Relaxed crystal structures

LiMnO4 (Cmcm), relaxed in r2SCAN:
{"group": "Cmcm", "cell": {"a": 5.464, "b": 8.282, "c": 6.301}, "sites": [["Li", "4a", 0, 0, 0], ["Mn", "4c", 0, 0.3581, 0.25], ["O", "8f", 0, 0.2484, 0.0447], ["O", "8g", 0.2409, 0.4702, 0.25]]}

NaTcO4 (Cmcm), relaxed in r2SCAN:
{"group": "Cmcm", "cell": {"a": 6.014, "b": 9.155, "c": 7.036}, "sites": [["Na", "4a", 0, 0, 0], ["Tc", "4c", 0, 0.359, 0.25], ["O", "8f", 0, 0.2524, 0.0518], ["O", "8g", 0.2341, 0.4679, 0.25]]}

SnSO4 (Cmcm), relaxed in r2SCAN:
{"group": "Cmcm", "cell": {"a": 5.414, "b": 8.113, "c": 8.211}, "sites": [["Sn", "4a", 0, 0, 0], ["S", "4c", 0, 0.3882, 0.25], ["O", "8f", 0, 0.2903, 0.0989], ["O", "8g", 0.2251, 0.4952, 0.25]]}

ZnMoO4 (Cmcm), relaxed in r2SCAN:
{"group": "Cmcm", "cell": {"a": 5.756, "b": 8.577, "c": 6.342}, "sites": [["Zn", "4a", 0, 0, 0], ["Mo", "4c", 0, 0.3557, 0.25], ["O", "8f", 0, 0.2369, 0.028], ["O", "8g", 0.2565, 0.4771, 0.25]]}

CuMoO4 (Cmcm), relaxed in r2SCAN:
{"group": "Cmcm", "cell": {"a": 5.631, "b": 9.238, "c": 5.889}, "sites": [["Cu", "4a", 0, 0, 0], ["Mo", "4c", 0, 0.3624, 0.25], ["O", "8f", 0, 0.2532, 0.0155], ["O", "8g", 0.2677, 0.4792, 0.25]]}

CuMoO4 (Cmcm), relaxed in r2SCAN:
{"group": "Cmcm", "cell": {"a": 5.753, "b": 8.292, "c": 6.544}, "sites": [["Cu", "4a", 0, 0, 0], ["Mo", "4c", 0, 0.3493, 0.25], ["O", "8f", 0, 0.2269, 0.0306], ["O", "8g", 0.2523, 0.475, 0.25]]}

LiTcO4 (P-1), relaxed in r2SCAN:
{"group": "P-1", "cell": {"a": 6.864, "b": 8.39, "c": 9.59, "alpha": 96.84, "beta": 106.62, "gamma": 101.42}, "sites": [["Li", "2i", 0.0354, 0.117, 0.2867], ["Li", "2i", 0.2546, 0.6982, 0.9091], ["Li", "2i", 0.4642, 0.3097, 0.5085], ["Tc", "2i", 0.0252, 0.2954, 0.6236], ["Tc", "2i", 0.2954, 0.4061, 0.1593], ["Tc", "2i", 0.4946, 0.0058, 0.2441], ["O", "2i", 0.0202, 0.1233, 0.7037], ["O", "2i", 0.0582, 0.2783, 0.1469], ["O", "2i", 0.1379, 0.2771, 0.4846], ["O", "2i", 0.1611, 0.4683, 0.7543], ["O", "2i", 0.2258, 0.6904, 0.4533], ["O", "2i", 0.2472, 0.5708, 0.0799], ["O", "2i", 0.2726, 0.8724, 0.7574], ["O", "2i", 0.345, 0.9123, 0.069], ["O", "2i", 0.3585, 0.1256, 0.3198], ["O", "2i", 0.4274, 0.3024, 0.0686], ["O", "2i", 0.4441, 0.4748, 0.3424], ["O", "2i", 0.4536, 0.1419, 0.6533]]}
